Relaxed point defects in SrAl2O4 (C2)

Each is one defect in a periodic cell, named by the atoms that it adds and removes. Nearby atoms may have rearranged, and its site needn't be the most stable one. Unless it was free, the lattice is the bulk crystal's, which may come from another functional.

One Sr vacancy (Al24O48Sr11, net moment 2 μB), relaxed in r2SCAN:
83
Lattice="5.0236 2.5337 -8.4877 -8.9751 5.0674 0.0057 17.9502 5.0674 -0.0114" pbc="T T T"
O 11.16 10.914 -8.419
O 5.016 5.803 -8.277
O -0.983 5.862 -8.174
O 7.918 5.936 -8.196
Al -0.853 7.604 -8.17
O 12.485 8.389 -8.161
Al 16.846 7.57 -8.094
Al 12.682 10.131 -8.083
Al 3.475 5.025 -7.96
O 14.012 5.693 -7.952
Al 8.069 7.673 -8.027
Al 12.318 5.193 -7.944
O 18.518 8.118 -7.906
O 3.234 8.518 -7.928
Sr 9.542 10.218 -6.585
Sr 4.981 7.575 -6.516
O 16.183 7.59 -6.478
O -0.878 8.095 -6.489
O 11.679 5.713 -6.388
Sr 0.519 4.984 -6.295
O 8.196 8.138 -6.333
O 13.013 10.176 -6.347
O 3.219 5.33 -6.248
Sr 9.167 5.247 -6.078
Sr 13.695 7.485 -6.112
O 6.523 6.59 -4.855
O 11.108 9.117 -4.947
Al 12.095 5.13 -4.77
Al 16.654 7.506 -4.794
Al -1.303 7.64 -4.834
Al 7.831 7.751 -4.656
O 4.701 9.429 -4.705
O 18.224 6.727 -4.59
Al 12.495 10.169 -4.648
Al 3.264 5.106 -4.517
O -2.662 6.635 -4.486
O 0.217 6.787 -4.502
O -1.158 4.11 -4.278
O 10.717 4.203 -4.251
O 1.824 4.139 -4.214
O 9.293 6.939 -4.056
O 7.617 4.126 -4.044
O 15.318 6.708 -3.986
O 3.086 1.526 -3.924
O 12.214 6.669 -3.949
O 13.829 9.329 -3.89
Al 1.633 2.459 -3.789
O 4.723 4.455 -3.821
Al -2.548 5.04 -3.787
Al 6.277 5.23 -3.794
Al 10.845 7.756 -3.846
Al 14.944 5.029 -3.678
O 3.012 6.686 -3.748
Al 1.546 7.631 -3.709
O 7.442 9.15 -3.71
Sr 4.887 2.363 -2.407
Sr 0.251 5.044 -2.26
O 10.987 8.471 -2.258
Sr 9.038 5.072 -2.157
O 6.5 5.903 -2.181
O 1.233 2.588 -2.083
O -2.229 5.408 -2.102
Sr 13.59 7.561 -2.069
O 0.948 7.734 -2.062
O 14.309 4.987 -2.029
Sr 4.543 7.601 -1.983
Sr 8.979 10.213 -1.975
O 6.348 3.455 -0.706
O 10.881 5.989 -0.735
Al 10.667 7.726 -0.687
Al 6.131 5.182 -0.617
Al -2.846 5.092 -0.491
O -4.49 5.704 -0.502
O 9.004 8.184 -0.474
Al 1.354 7.573 -0.364
Al 1.488 2.586 -0.349
Al 14.859 5.005 -0.349
O 1.637 0.84 -0.173
O -2.903 3.375 -0.185
O 4.531 5.767 -0.22
O 16.302 5.965 -0.211
O 1.555 5.842 -0.139
O 2.896 8.398 -0.09

One interstitial H atom (Al16HO32Sr8, charge +1), loosely relaxed in r2SCAN:
57
Lattice="0.536 5.0674 -8.4848 -0.536 5.0674 8.4848 8.9751 5.0674 -0.0057" pbc="T T T"
Sr 5.031 7.715 -6.578
O 7.704 8.205 -6.566
Sr 0.504 5.028 -6.464
O 3.348 5.795 -6.1
O 6.355 6.511 -4.915
Al 7.719 7.607 -4.915
O 4.75 9.371 -4.676
O 1.85 4.032 -4.563
Al 3.245 5.087 -4.506
O 7.561 9.053 -3.942
Al 6.11 10.011 -3.785
Al 1.748 7.667 -3.545
O 9.173 11.917 -3.525
O 2.944 6.351 -3.272
O 1.236 2.63 -2.179
O 6.108 5.764 -2.247
O 2.024 8.609 -2.084
Sr 8.867 9.93 -2.043
O 5.792 9.987 -2.047
H 2.47 6.113 -1.938
Sr 4.625 7.711 -1.84
O 2.072 6.151 -0.91
Al 6.094 5.143 -0.612
Al 1.701 7.929 -0.512
Al 1.464 2.574 -0.442
Al 5.969 10.124 -0.294
O 2.927 3.47 -0.071
O 0.097 8.309 -0.064
O 7.54 5.896 0.042
O -0.007 3.353 0.144
O 7.436 11.005 0.083
O 4.656 5.758 0.187
O 4.502 10.957 0.152
Al 3.016 5.167 0.296
O 6.063 8.467 0.284
Al 7.486 12.754 0.277
Al 7.516 7.538 0.634
O 2.936 8.55 0.555
Al 2.976 10.31 0.727
O 2.439 5.577 1.879
Sr 4.372 7.445 2.29
Sr 8.649 9.915 2.259
O 7.645 7.391 2.371
Al 2.623 5.004 3.552
O 1.395 3.768 3.672
O 8.652 11.779 3.932
Al 7.274 7.505 4.084
O 4.181 9.241 4.312
O 5.766 6.648 4.352
O 7.102 9.208 4.448
O 2.505 6.481 4.492
Al 1.085 7.518 4.599
Al 5.646 10.192 4.609
Sr 4.032 7.371 6.292
Sr 8.488 10.297 6.417
O 5.674 8.463 7.833
O 1.024 5.943 8.449

One interstitial H atom (Al16HO32Sr8, charge -1), loosely relaxed in r2SCAN:
57
Lattice="0.536 5.0674 -8.4848 -0.536 5.0674 8.4848 8.9751 5.0674 -0.0057" pbc="T T T"
Sr 5.1 7.763 -6.566
O 3.485 5.816 -6.278
Sr 9.153 10.131 -6.192
O 1.986 3.938 -4.801
O 6.439 6.524 -4.841
Al 7.873 7.51 -4.827
Al 3.331 5.078 -4.708
O 4.668 9.157 -4.359
O 7.743 9.07 -4.052
Al 6.214 10.003 -4.054
O 0.258 6.748 -3.829
Al 1.803 7.592 -3.669
O 3.082 6.406 -3.611
O 1.475 3.023 -2.18
O 6.123 5.726 -2.199
O 6.001 10.014 -2.216
Sr 4.592 7.729 -2.096
O 2.014 8.414 -2.129
Sr 8.92 10.078 -2.029
Al 1.547 2.696 -0.467
Al 6.026 5.224 -0.525
Al 1.63 7.848 -0.511
Al 6.001 10.12 -0.479
O 1.621 6.094 -0.414
O 8.982 13.512 -0.31
O 7.438 11.034 -0.052
O 4.51 5.928 -0.002
O 4.534 10.957 -0.042
O 0.01 3.374 0.086
O 7.485 5.948 0.148
O 6.057 8.476 0.108
O 2.911 3.543 0.202
Al 7.529 12.763 0.25
Al 2.939 5.277 0.397
O 2.887 8.58 0.477
Al 7.516 7.634 0.583
Al 2.991 10.334 0.559
O 7.606 12.917 1.973
Sr -0.071 5.075 2.072
O 2.693 5.642 2.098
Sr 4.538 7.457 2.115
O 7.512 7.723 2.319
H 5.845 5.024 2.513
O 1.335 3.855 3.679
Al 2.679 4.984 3.729
Al 7.29 7.608 4.044
O -0.216 6.642 4.197
O 4.264 9.242 4.202
O 5.81 6.72 4.357
O 2.536 6.424 4.725
Al 1.209 7.577 4.659
O 7.128 9.203 4.674
Al 5.681 10.191 4.655
Sr 4.214 7.387 6.229
Sr 8.565 10.263 6.427
O 5.568 8.534 8.121
O 1.115 6.039 8.227

One interstitial H atom (Al16HO32Sr8, atomic moments summing to 0.6 μB), loosely relaxed in r2SCAN:
57
Lattice="0.536 5.0674 -8.4848 -0.536 5.0674 8.4848 8.9751 5.0674 -0.0057" pbc="T T T"
Sr 0.561 4.958 -6.501
Sr 4.938 7.386 -6.3
O 1.957 3.857 -4.682
Al 3.357 4.886 -4.749
O 9.24 11.742 -4.694
O 6.496 6.394 -4.632
Al 7.856 7.516 -4.583
O 4.735 9.193 -4.168
O 3.18 6.518 -4.146
Al 1.68 7.425 -3.982
O 7.565 9.01 -3.754
Al 6.213 10.122 -3.846
O 1.343 7.467 -2.268
O 6.205 10.825 -2.243
Sr 4.525 7.465 -2.13
O 1.787 3.263 -1.987
O 6.099 5.476 -2.032
Sr 8.974 10.174 -1.991
Al 6.02 10.303 -0.591
Al 1.469 7.574 -0.538
O 6.059 8.554 -0.45
Al 1.517 2.706 -0.346
Al 5.993 5.202 -0.307
O 2.917 8.509 -0.214
O 4.489 10.997 -0.112
O 8.978 13.496 -0.091
O 6.038 3.474 0.008
O 1.478 5.928 0.022
O 4.403 5.868 0.062
O 8.931 8.44 0.052
O 7.41 11.044 0.179
Al 2.995 10.19 0.279
O 7.278 6.074 0.489
Al 7.365 7.819 0.486
Al 7.486 12.763 0.499
O 2.829 3.444 0.583
Al 2.922 5.195 0.697
Sr 4.432 7.697 1.984
O 3.084 10.167 2.021
H 1.434 2.519 2.109
Sr -0.091 5.172 2.107
O 7.061 8.42 2.111
O 7.666 12.926 2.224
O 2.814 5.729 2.356
O 5.856 6.411 3.561
Al 7.182 7.553 3.636
O 1.308 4.04 4.036
Al 2.746 5.07 3.968
O 4.253 9.153 4.348
O -0.245 6.686 4.551
O 7.047 8.844 4.82
Al 5.734 10.006 4.797
Al 1.226 7.59 4.907
O 2.514 6.404 5.062
Sr -0.233 4.836 6.245
Sr 4.049 7.71 6.509
O 1.033 6.014 8.266
